Relaxed structures from a DFT study of interstitial H in amorphous In-Zn oxide (In:Zn = 2:1)

They can include metastable forms and reference structures, such as a clean host or a free molecule. Learned potentials proposed many of the starting structures, and made any amorphous part.

A periodic cell (HIn48O96Zn24, charge +1), relaxed in r2SCAN:
169
Lattice="13.0111 0 0 0 13.0111 0 0 0 13.0111" pbc="T T T"
O 4.911 6.233 0.119
In 1.746 9.652 0.11
O 8.209 6.461 0.208
In 12.08 7.891 0.213
Zn 1.68 6.374 0.348
O 5.65 8.937 0.342
Zn 11.518 12.769 0.305
O 7.904 2.701 0.386
O 4.16 3.553 0.477
In 11.932 3.992 0.577
O 11.035 1.711 0.72
In 2.086 3.105 0.893
O 12.738 5.957 0.985
In 2.113 12.867 1.023
Zn 5.993 2.941 1.095
O 2.687 8.024 1.069
O 6.766 11.289 1.205
O 10.686 11.26 1.226
In 6.452 7.121 1.344
O 3.071 11.073 1.286
Zn 6.658 0.177 1.442
O 9.98 4.439 1.394
Zn 4.958 10.416 1.374
O 0.119 12.732 1.46
O 0.273 9.39 1.555
In 9.29 9.519 1.581
O 10.719 8.013 1.717
O 6.402 4.836 1.83
O 2.223 5.075 1.832
In 9.295 2.426 1.949
In 9.501 6.37 1.979
O 0.189 3.269 2.139
In 4.267 5.281 2.097
O 2.423 1.509 2.209
O 8.331 0.6 2.513
O 8.051 7.864 2.559
Zn 9.615 12.243 2.611
In 12.457 1.387 2.675
O 5.884 1.593 2.674
Zn 1.576 8.29 2.696
In 12.403 10.936 2.683
Zn 0.451 5.268 2.801
O 4.986 7.107 2.876
O 5.007 10.376 3.304
O 9.029 10.525 3.38
Zn 3.02 11.14 3.362
In 4.006 1.909 3.477
O 11.307 12.575 3.52
O 10.687 2.233 3.606
O 8.248 3.396 3.703
Zn 6.624 4.58 3.711
In 7.028 10.568 3.729
O 4.613 3.982 3.904
O 0.815 6.952 3.879
O 1.079 11.697 3.887
O 9.948 6.149 4.023
O 2.544 9.318 4.017
O 12.081 9.351 4.229
O 3.683 12.911 4.238
In 7.35 1.483 4.33
In 4.602 8.538 4.332
O 12.283 4.806 4.433
In 10.234 4.079 4.53
In 11.752 7.19 4.635
Zn 8.23 7.406 4.596
O 12.982 1.437 4.755
O 2.564 2.407 4.951
O 6.887 8.818 4.983
O 6.749 12.271 4.959
In 10.822 0.655 5.179
In 0.695 3.427 5.237
O 7.021 5.85 5.154
In 1.755 0.414 5.284
Zn 10.614 9.887 5.446
In 1.023 10.192 5.363
O 8.847 1.057 5.763
In 1.91 6.846 5.758
O 3.977 7.236 5.844
In 4.689 11.968 5.803
O 6.318 2.561 5.876
O 9.868 8.062 5.875
In 3.958 3.753 5.995
O 4.707 9.946 6.097
O 2.042 4.829 6.171
O 9.939 11.496 6.214
O 2.446 11.657 6.306
O 9.544 3.78 6.468
In 7.493 4.273 6.5
O 12.777 6.996 6.547
Zn 5.737 6.593 6.653
O 1.731 8.77 6.72
O 12.352 10.22 6.742
In 8.031 12.278 6.723
Zn 6.471 9.336 6.796
O 12.642 3.447 7.028
O 11.246 0.73 7.212
O 1.5 1.013 7.345
O 5.157 4.864 7.333
O 4.048 2.281 7.497
O 5.695 12.772 7.452
In 3.619 8.817 7.595
In 12.662 5.316 7.739
In 9.404 7.163 7.693
Zn 0.01 8.647 7.685
In 9.498 2.12 7.827
O 7.665 6.065 7.8
In 11.376 11.702 7.809
O 7.317 10.612 7.919
In 5.974 1.8 7.965
O 5.553 8.088 8.036
In 12.753 1.754 8.232
In 2.198 12.206 8.299
O 8.43 0.411 8.442
O 7.547 3.175 8.43
O 10.779 5.844 8.417
O 2.695 6.943 8.558
Zn 3.888 5.391 8.756
O 3.705 10.687 8.796
Zn 2.8 2.126 8.875
O 0.207 12.141 8.93
O 10.99 2.46 9.338
In 5.853 11.765 9.297
O 9.536 8.415 9.403
Zn 8.19 9.788 9.446
In 7.075 4.954 9.524
O 0.068 8.817 9.562
O 10.636 11.28 9.692
O 0.981 2.345 9.79
O 0.105 5.533 9.812
O 2.884 0.361 9.913
O 5.85 0.936 10.005
O 3.401 3.827 9.986
Zn 5.359 7.875 9.998
Zn 9.131 12.488 10.033
O 5.317 5.933 10.101
Zn 11.306 8.586 10.233
In 1.659 7.394 10.313
In 10.933 5.372 10.399
O 7.588 11.365 10.518
In 1.424 4.167 10.724
O 8.741 5.593 10.661
O 6.983 8.649 10.696
Zn 3.318 10.447 10.703
In 12.644 11.202 10.673
O 3.573 8.505 10.906
Zn 1.191 0.881 11.081
O 9.093 0.907 11.332
In 10.923 1.855 11.347
O 6.641 3.798 11.317
O 4.944 11.401 11.298
In 4.322 0.452 11.484
In 7.214 1.731 11.47
In 8.699 7.628 11.467
O 12.337 0.208 11.557
O 10.862 7.147 11.577
O 1.604 11.04 11.59
In 4.527 4.729 11.698
O 2.457 5.763 11.661
O 10.649 3.909 11.841
O 11.618 9.8 11.927
O 0.829 7.965 12.14
H 10.744 10.142 12.196
In 6.846 10.316 12.205
O 0.602 3.332 12.434
O 2.548 1.107 12.472
In 8.463 4.501 12.53
O 8.77 9.431 12.619
Zn 4.105 7.893 12.674
O 5.8 1.027 12.877

A periodic cell (HIn48O96Zn24, charge +1), relaxed in HSE06:
169
Lattice="13.0111 0 0 0 13.0111 0 0 0 13.0111" pbc="T T T"
O 4.916 6.238 0.135
In 1.735 9.662 0.12
O 8.206 6.469 0.232
In 12.091 7.897 0.22
Zn 1.684 6.376 0.345
Zn 11.521 12.785 0.333
O 7.907 2.729 0.399
O 5.681 8.937 0.365
O 4.155 3.581 0.454
In 11.952 3.995 0.557
O 11.027 1.723 0.73
In 2.106 3.121 0.89
O 12.739 5.956 0.972
O 6.691 11.379 1.022
In 2.109 12.871 0.984
Zn 5.977 2.962 1.092
O 2.662 8.037 1.074
O 10.691 11.256 1.24
O 3.077 11.096 1.289
Zn 6.653 0.223 1.401
O 9.99 4.454 1.362
In 6.454 7.123 1.369
Zn 4.992 10.45 1.38
O 0.13 12.757 1.478
O 0.261 9.416 1.56
In 9.287 9.503 1.586
O 10.711 8.01 1.696
O 6.387 4.843 1.849
O 2.236 5.074 1.836
In 9.302 2.443 1.944
In 9.514 6.368 1.987
O 0.197 3.26 2.106
In 4.27 5.29 2.099
O 2.476 1.509 2.155
O 8.328 0.625 2.503
O 8.063 7.83 2.594
Zn 9.592 12.246 2.602
In 12.453 1.405 2.657
O 5.888 1.601 2.684
Zn 1.55 8.311 2.701
In 12.395 10.95 2.7
Zn 0.449 5.253 2.789
O 4.982 7.108 2.886
O 5.065 10.34 3.304
O 8.937 10.547 3.315
Zn 3.03 11.161 3.351
In 4.008 1.885 3.474
O 11.283 12.578 3.519
O 10.697 2.248 3.596
O 8.27 3.394 3.693
Zn 6.624 4.558 3.721
O 4.607 3.961 3.897
O 0.79 6.946 3.863
In 7.02 10.504 3.89
O 1.06 11.693 3.89
O 9.993 6.129 4.015
O 2.553 9.345 3.986
O 12.087 9.334 4.246
O 3.704 12.895 4.249
In 7.376 1.493 4.319
In 4.563 8.538 4.33
O 12.301 4.759 4.429
In 10.244 4.074 4.537
Zn 8.232 7.38 4.623
O 12.986 1.434 4.727
In 11.761 7.17 4.651
O 2.558 2.383 4.925
O 6.737 12.231 5.047
O 6.891 8.776 5.089
In 10.857 0.695 5.153
O 7.04 5.82 5.168
In 1.753 0.411 5.268
In 0.695 3.402 5.253
In 1.039 10.195 5.353
Zn 10.686 9.821 5.54
O 8.87 1.001 5.729
In 1.885 6.798 5.709
O 3.949 7.217 5.813
O 6.368 2.55 5.872
O 9.887 8.008 5.907
In 4.656 11.963 5.855
In 3.941 3.78 5.955
O 2.054 4.809 6.105
O 4.668 9.94 6.109
O 9.947 11.402 6.279
O 2.424 11.675 6.277
O 9.534 3.721 6.454
In 7.502 4.276 6.524
Zn 5.715 6.594 6.631
O 12.753 6.931 6.553
O 1.698 8.693 6.614
In 8.095 12.244 6.702
O 12.406 10.229 6.774
Zn 6.399 9.359 6.88
O 12.672 3.433 7.049
O 11.24 0.706 7.175
O 1.473 1 7.322
O 5.148 4.865 7.298
O 4.022 2.344 7.466
O 5.574 12.801 7.519
In 3.541 8.758 7.58
In 9.413 7.139 7.723
Zn 0.048 8.611 7.673
In 9.471 2.08 7.823
In 12.608 5.287 7.768
O 7.679 6.051 7.822
In 11.397 11.699 7.817
In 5.928 1.846 7.921
O 7.315 10.646 7.948
O 5.489 8.071 8.042
In 12.737 1.723 8.23
In 2.129 12.184 8.282
O 8.409 0.356 8.439
O 7.535 3.17 8.428
O 10.734 5.781 8.445
O 2.683 6.923 8.583
Zn 2.773 2.119 8.835
Zn 3.906 5.38 8.755
O 3.216 10.473 8.76
O 0.161 12.232 8.967
O 10.963 2.349 9.315
In 6.131 11.967 9.335
O 9.553 8.408 9.399
In 7.106 4.957 9.546
O 0.071 8.745 9.546
Zn 8.21 9.777 9.452
O 10.678 11.277 9.699
O 0.966 2.364 9.769
O 0.07 5.496 9.819
O 2.891 0.367 9.857
O 5.894 1.034 9.995
O 3.399 3.835 9.998
Zn 5.353 7.875 10.007
O 5.339 5.922 10.1
Zn 9.219 12.513 10.065
Zn 11.315 8.628 10.248
In 1.692 7.432 10.333
In 10.948 5.426 10.439
O 7.713 11.359 10.571
In 1.43 4.178 10.71
O 8.755 5.612 10.697
O 6.999 8.651 10.694
Zn 3.324 10.448 10.658
In 12.657 11.262 10.707
O 3.595 8.511 10.958
Zn 1.207 0.908 11.052
O 4.981 11.442 11.096
O 9.09 0.959 11.321
In 10.927 1.868 11.342
O 6.677 3.836 11.335
In 4.329 0.466 11.416
In 7.224 1.788 11.489
In 8.699 7.634 11.494
O 12.332 0.239 11.585
O 2.447 5.779 11.65
O 10.857 7.184 11.597
O 1.597 11.057 11.627
In 4.516 4.764 11.697
O 10.69 3.91 11.821
O 11.644 9.831 11.928
O 0.825 7.984 12.147
H 10.786 10.176 12.225
In 6.86 10.305 12.191
O 2.571 1.071 12.432
O 0.642 3.351 12.432
In 8.468 4.524 12.551
O 8.764 9.414 12.643
Zn 4.118 7.913 12.729
O 5.777 1.079 12.828

A periodic cell (In48O96Zn24), relaxed in r2SCAN:
168
Lattice="13.0111 0 0 0 13.0111 0 0 0 13.0111" pbc="T T T"
O 4.944 6.228 0.124
In 12.13 8.131 0.147
O 8.192 6.519 0.235
In 1.928 9.644 0.244
Zn 1.652 6.368 0.345
O 7.883 2.761 0.419
O 5.615 8.971 0.366
O 4.16 3.562 0.487
In 11.921 4.061 0.628
O 11.039 1.994 0.781
In 2.07 12.815 0.829
In 2.079 3.087 0.907
O 12.742 6.052 0.943
Zn 5.988 2.993 1.13
O 2.723 7.93 1.137
O 6.736 11.362 1.107
O 10.703 11.171 1.24
O 0.083 12.611 1.305
Zn 6.637 0.223 1.41
O 9.939 4.536 1.413
In 6.457 7.163 1.377
O 3.147 11.121 1.378
Zn 5.03 10.455 1.468
O 0.341 9.415 1.575
In 9.298 9.548 1.574
O 10.769 8.073 1.703
O 2.22 5.068 1.832
O 6.386 4.872 1.863
In 9.278 2.493 1.976
In 9.521 6.466 1.98
O 2.454 1.411 2.097
In 4.253 5.321 2.093
O 0.224 3.263 2.198
O 8.321 0.632 2.497
In 12.345 1.338 2.48
Zn 9.619 12.282 2.483
O 8.044 7.925 2.614
O 5.876 1.605 2.676
Zn 1.58 8.28 2.736
In 12.393 10.957 2.678
Zn 0.442 5.297 2.762
O 4.996 7.132 2.914
In 3.969 1.872 3.426
O 5.084 10.377 3.402
O 9.016 10.596 3.361
Zn 3.006 11.203 3.378
O 11.279 12.616 3.448
O 10.66 2.264 3.627
O 8.204 3.407 3.733
Zn 6.586 4.591 3.733
O 4.574 3.97 3.873
O 0.792 6.945 3.87
In 7.082 10.516 3.879
O 1.04 11.701 3.903
O 9.886 6.177 4.041
O 2.568 9.362 4.002
O 12.107 9.34 4.246
In 7.352 1.475 4.335
O 3.69 12.908 4.262
O 12.215 4.848 4.379
In 4.581 8.553 4.391
O 12.936 1.409 4.645
In 10.182 4.095 4.551
In 11.723 7.164 4.634
Zn 8.211 7.403 4.642
O 2.501 2.383 4.868
In 0.599 3.393 5.102
O 6.869 8.804 5.138
O 6.751 12.263 5.06
In 1.698 0.408 5.242
In 10.864 0.666 5.162
O 6.983 5.858 5.172
In 1.011 10.175 5.354
Zn 10.675 9.86 5.495
In 1.86 6.772 5.727
O 8.868 1.066 5.779
O 3.93 7.199 5.838
In 4.672 11.964 5.844
O 6.295 2.545 5.866
In 3.868 3.779 5.914
O 9.882 8.064 5.913
O 1.959 4.768 6.077
O 10.035 11.507 6.168
O 4.622 9.95 6.252
O 2.432 11.655 6.279
O 9.497 3.778 6.492
In 7.451 4.282 6.51
O 12.707 6.91 6.545
O 1.649 8.665 6.627
Zn 5.696 6.597 6.663
In 8.166 12.255 6.684
O 12.383 10.21 6.793
O 12.57 3.427 6.937
Zn 6.387 9.368 6.95
O 11.193 0.684 7.24
O 1.319 0.944 7.301
O 5.12 4.833 7.273
O 3.904 2.333 7.428
Zn 12.969 8.553 7.647
In 3.461 8.724 7.648
O 5.451 12.826 7.568
In 9.413 7.146 7.727
In 12.592 5.251 7.765
O 7.638 6.081 7.812
In 5.834 1.891 7.905
In 9.424 2.103 7.875
O 7.36 10.684 7.925
In 11.404 11.675 7.891
O 5.436 8.07 8.065
In 12.647 1.805 8.234
In 2.068 12.186 8.24
O 7.494 3.177 8.422
O 8.318 0.34 8.493
O 10.732 5.773 8.469
O 2.647 6.827 8.534
Zn 2.724 2.106 8.842
Zn 3.909 5.319 8.754
O 2.575 10.235 8.996
O 0.143 12.022 9.102
In 6.341 12.133 9.317
O 10.918 2.382 9.374
O 9.495 8.369 9.42
Zn 8.396 9.955 9.43
O 12.957 8.63 9.536
O 10.289 11.016 9.493
In 7.138 4.969 9.556
O 0.955 2.351 9.747
O 2.846 0.324 9.807
O 0.128 5.523 9.823
O 5.851 1.145 10
O 3.412 3.786 10.012
Zn 5.422 7.844 10.016
O 5.329 5.897 10.078
Zn 9.318 12.562 10.15
In 1.686 7.299 10.311
Zn 11.066 9.151 10.364
In 0.53 10.472 10.416
In 10.99 5.621 10.495
Zn 3.586 10.368 10.648
O 8.763 5.678 10.701
O 6.976 8.746 10.662
O 7.77 11.45 10.655
In 1.429 4.121 10.75
O 3.664 8.427 10.903
Zn 1.088 0.771 10.977
O 5.072 11.487 11.018
O 9.112 1.026 11.328
In 4.293 0.486 11.375
O 6.689 3.869 11.355
In 7.224 1.808 11.519
In 10.983 1.921 11.5
In 8.653 7.696 11.47
O 12.302 0.314 11.554
O 10.855 7.412 11.601
In 4.55 4.721 11.706
O 2.457 5.739 11.676
O 10.687 4.043 11.834
O 2.003 11.1 11.794
O 12.021 10.124 11.857
O 0.954 8.087 12.102
In 6.83 10.346 12.185
O 2.514 1.129 12.337
O 0.589 3.385 12.476
In 8.519 4.562 12.563
Zn 4.125 7.87 12.687
O 8.684 9.423 12.663
O 5.764 1.034 12.823
Zn 11.795 11.899 12.776

A periodic cell (In48O96Zn24), relaxed in HSE06:
168
Lattice="13.0111 0 0 0 13.0111 0 0 0 13.0111" pbc="T T T"
O 4.943 6.231 0.134
In 12.127 8.127 0.134
O 8.185 6.515 0.236
In 1.896 9.657 0.253
O 7.887 2.779 0.414
Zn 1.649 6.373 0.354
O 5.635 8.967 0.38
O 4.147 3.587 0.467
In 11.932 4.049 0.6
O 11.03 2.002 0.776
In 2.088 3.122 0.922
O 12.737 6.038 0.939
In 2.078 12.85 0.887
O 6.67 11.416 1.004
Zn 5.971 2.996 1.117
O 2.701 7.958 1.136
O 10.713 11.168 1.259
O 0.095 12.638 1.336
Zn 6.639 0.255 1.388
O 9.947 4.546 1.379
In 6.459 7.157 1.383
O 3.122 11.134 1.381
Zn 5.028 10.473 1.452
O 0.319 9.433 1.578
In 9.304 9.543 1.559
O 10.754 8.069 1.658
O 6.363 4.867 1.877
O 2.23 5.08 1.853
In 9.281 2.511 1.961
In 9.535 6.461 1.972
O 2.5 1.458 2.094
In 4.258 5.323 2.098
O 0.217 3.259 2.166
O 8.324 0.656 2.482
In 12.329 1.358 2.476
Zn 9.609 12.286 2.485
O 8.061 7.883 2.616
O 5.877 1.609 2.695
Zn 1.547 8.293 2.74
In 12.389 10.971 2.695
Zn 0.429 5.284 2.762
O 4.994 7.13 2.911
O 8.936 10.608 3.289
O 5.095 10.356 3.382
Zn 3.003 11.199 3.385
In 3.981 1.867 3.458
O 11.27 12.625 3.453
O 10.663 2.274 3.616
O 8.225 3.413 3.72
Zn 6.584 4.572 3.74
O 4.569 3.957 3.89
O 0.776 6.941 3.875
In 7.06 10.497 3.935
O 1.026 11.697 3.925
O 9.94 6.165 4.022
O 2.556 9.365 3.999
In 7.38 1.491 4.324
O 12.106 9.327 4.259
O 3.688 12.899 4.278
O 12.237 4.81 4.401
In 4.558 8.554 4.368
In 10.195 4.093 4.549
O 12.946 1.42 4.639
Zn 8.215 7.385 4.636
In 11.737 7.15 4.659
O 2.507 2.364 4.893
In 10.884 0.689 5.149
In 0.613 3.383 5.145
O 6.744 12.236 5.093
O 7.005 5.836 5.182
O 6.872 8.786 5.151
In 1.692 0.405 5.257
In 1.015 10.177 5.365
Zn 10.707 9.815 5.556
O 8.888 1.028 5.742
In 1.859 6.768 5.71
O 3.919 7.21 5.813
O 6.343 2.534 5.874
In 3.866 3.784 5.92
O 9.889 8.02 5.938
In 4.663 11.967 5.863
O 1.982 4.775 6.046
O 4.612 9.953 6.226
O 10.028 11.456 6.199
O 2.418 11.664 6.289
O 9.496 3.743 6.476
In 7.462 4.28 6.528
Zn 5.682 6.596 6.632
O 12.72 6.893 6.561
O 1.656 8.652 6.605
In 8.184 12.242 6.676
O 12.399 10.203 6.807
O 12.616 3.438 6.983
Zn 6.367 9.377 6.95
O 11.216 0.669 7.211
O 1.315 0.936 7.312
O 5.113 4.847 7.255
O 3.927 2.369 7.446
In 3.459 8.724 7.63
O 5.413 12.833 7.581
Zn 13.004 8.549 7.659
In 12.583 5.257 7.792
O 7.66 6.056 7.829
In 9.411 7.132 7.752
In 5.843 1.884 7.898
In 9.423 2.09 7.86
O 7.341 10.696 7.919
In 11.409 11.673 7.885
O 5.423 8.067 8.048
In 12.649 1.795 8.241
In 2.068 12.185 8.253
O 7.492 3.176 8.424
O 8.316 0.348 8.455
O 10.73 5.771 8.49
O 2.654 6.848 8.557
Zn 2.73 2.106 8.847
Zn 3.919 5.328 8.755
O 2.612 10.238 8.957
O 0.145 12.001 9.095
In 6.32 12.13 9.307
O 10.905 2.317 9.358
O 9.487 8.372 9.417
Zn 8.391 9.961 9.416
O 12.975 8.639 9.546
O 10.289 11.029 9.479
In 7.15 4.962 9.566
O 0.95 2.36 9.749
O 2.851 0.332 9.801
O 0.118 5.518 9.832
O 5.86 1.137 9.993
O 3.401 3.811 10.022
Zn 5.421 7.838 10.003
O 5.346 5.888 10.08
Zn 9.283 12.568 10.127
In 1.717 7.317 10.335
Zn 11.059 9.153 10.361
In 0.508 10.476 10.421
In 10.992 5.631 10.51
Zn 3.572 10.358 10.637
O 7.75 11.444 10.631
In 1.429 4.134 10.745
O 8.767 5.68 10.716
O 6.977 8.733 10.668
O 3.676 8.423 10.919
Zn 1.088 0.804 11.003
O 5.06 11.491 10.987
O 9.086 1.035 11.314
In 4.299 0.474 11.366
O 6.699 3.876 11.353
In 7.212 1.826 11.511
In 10.955 1.907 11.489
In 8.645 7.696 11.479
O 12.293 0.329 11.569
O 10.847 7.415 11.596
In 4.54 4.746 11.706
O 2.45 5.751 11.678
O 10.708 4.029 11.81
O 1.993 11.047 11.767
O 12.013 10.128 11.856
O 0.942 8.086 12.111
In 6.827 10.34 12.168
O 2.53 1.067 12.344
O 0.63 3.397 12.477
In 8.518 4.569 12.563
Zn 4.13 7.884 12.718
O 8.67 9.421 12.665
O 5.75 1.085 12.806
Zn 11.801 11.902 12.791

A periodic cell (HIn48O96Zn24, charge +1), relaxed in r2SCAN:
169
Lattice="13.0111 0 0 0 13.0111 0 0 0 13.0111" pbc="T T T"
O 4.916 6.22 0.125
O 8.216 6.5 0.211
In 12.128 8.113 0.162
In 1.928 9.645 0.262
O 7.878 2.781 0.428
Zn 1.665 6.364 0.351
O 5.594 8.948 0.367
O 4.186 3.542 0.484
In 11.925 4.062 0.632
O 11.045 1.991 0.781
In 2.061 12.808 0.805
In 2.065 3.057 0.891
O 12.753 6.05 0.959
Zn 6 2.942 1.099
O 6.727 11.343 1.114
O 2.781 7.961 1.196
O 10.701 11.155 1.245
In 6.475 7.134 1.3
O 0.084 12.602 1.313
Zn 6.645 0.207 1.408
O 9.945 4.527 1.413
O 3.141 11.121 1.384
Zn 5.018 10.457 1.461
O 0.333 9.412 1.58
In 9.296 9.534 1.577
O 10.755 8.053 1.716
O 2.226 5.055 1.811
O 6.379 4.962 1.909
In 9.285 2.482 1.971
In 9.503 6.447 1.994
O 2.463 1.395 2.086
In 4.261 5.188 2.052
O 0.231 3.256 2.192
H 4.009 7.681 2.177
O 8.318 0.621 2.492
In 12.345 1.335 2.483
Zn 9.614 12.267 2.484
O 7.982 7.885 2.609
O 5.878 1.607 2.67
In 12.384 10.96 2.691
Zn 0.447 5.286 2.766
O 4.724 7.284 2.77
Zn 1.496 8.316 2.776
In 3.968 1.854 3.423
O 5.071 10.376 3.398
O 9.009 10.571 3.361
Zn 2.981 11.224 3.377
O 11.268 12.615 3.449
O 10.658 2.258 3.627
O 8.208 3.392 3.723
Zn 6.598 4.537 3.755
O 4.581 3.966 3.864
O 0.794 6.929 3.88
In 7.072 10.523 3.867
O 1.026 11.706 3.918
O 2.55 9.379 4.01
O 9.876 6.17 4.051
In 7.354 1.464 4.337
O 12.111 9.334 4.253
O 3.687 12.907 4.268
O 12.215 4.845 4.377
In 4.552 8.656 4.513
O 12.934 1.413 4.643
In 10.188 4.088 4.554
In 11.717 7.154 4.639
Zn 8.195 7.401 4.653
O 2.503 2.389 4.856
In 0.597 3.393 5.109
O 6.817 8.803 5.131
O 6.747 12.261 5.053
In 1.691 0.417 5.245
In 10.859 0.665 5.164
O 6.954 5.865 5.159
In 1.002 10.189 5.38
Zn 10.669 9.853 5.5
In 1.864 6.773 5.739
O 8.862 1.064 5.786
O 3.941 7.178 5.809
O 6.292 2.561 5.851
In 3.865 3.771 5.917
O 9.851 8.067 5.907
In 4.672 11.997 5.862
O 1.96 4.767 6.089
O 10.029 11.503 6.171
O 4.612 9.984 6.311
O 2.431 11.67 6.286
O 9.494 3.778 6.49
In 7.456 4.29 6.507
O 12.711 6.92 6.549
O 1.666 8.671 6.636
Zn 5.69 6.59 6.671
In 8.158 12.258 6.691
O 12.375 10.198 6.81
O 12.559 3.429 6.936
Zn 6.393 9.373 6.97
O 11.192 0.686 7.237
O 1.322 0.966 7.3
O 5.111 4.825 7.277
O 3.906 2.307 7.414
O 5.511 12.838 7.562
In 9.417 7.147 7.729
Zn 12.981 8.551 7.664
In 3.444 8.739 7.708
In 12.603 5.253 7.759
O 7.635 6.087 7.803
In 5.839 1.906 7.903
In 9.429 2.102 7.877
O 7.374 10.679 7.934
In 11.393 11.678 7.891
O 5.423 8.067 8.056
In 12.643 1.809 8.235
In 2.061 12.208 8.241
O 7.499 3.178 8.418
O 8.34 0.332 8.509
O 10.742 5.778 8.462
O 2.642 6.83 8.539
Zn 2.724 2.111 8.833
Zn 3.905 5.327 8.753
O 2.56 10.263 9.015
O 0.135 12.044 9.095
In 6.365 12.142 9.329
O 10.921 2.378 9.382
O 9.513 8.371 9.423
Zn 8.425 9.966 9.434
In 7.144 4.969 9.549
O 10.308 11.014 9.514
O 12.991 8.637 9.558
O 0.958 2.361 9.742
O 2.85 0.332 9.813
O 0.138 5.532 9.822
O 5.858 1.15 10.002
O 3.42 3.783 10.007
Zn 5.442 7.842 9.999
O 5.335 5.9 10.075
Zn 9.333 12.562 10.169
In 1.669 7.298 10.32
Zn 11.088 9.146 10.374
In 0.532 10.508 10.416
In 11.003 5.617 10.486
In 1.435 4.126 10.746
O 8.777 5.675 10.68
O 6.98 8.739 10.666
Zn 3.585 10.396 10.658
O 7.784 11.445 10.668
O 3.659 8.443 10.863
Zn 1.091 0.79 10.974
O 5.083 11.496 11.028
In 4.301 0.499 11.374
O 9.124 1.024 11.35
O 6.697 3.869 11.35
In 7.239 1.809 11.51
In 11 1.913 11.503
In 8.671 7.691 11.453
O 12.318 0.305 11.565
O 10.873 7.406 11.599
In 4.56 4.706 11.684
O 2.476 5.739 11.676
O 10.697 4.042 11.831
O 2.006 11.105 11.814
O 12.049 10.111 11.871
O 0.991 8.047 12.165
In 6.83 10.335 12.185
O 2.52 1.149 12.337
O 0.585 3.387 12.465
In 8.563 4.548 12.537
Zn 4.126 7.855 12.608
O 8.668 9.398 12.676
O 5.78 1.039 12.826
Zn 11.8 11.889 12.787
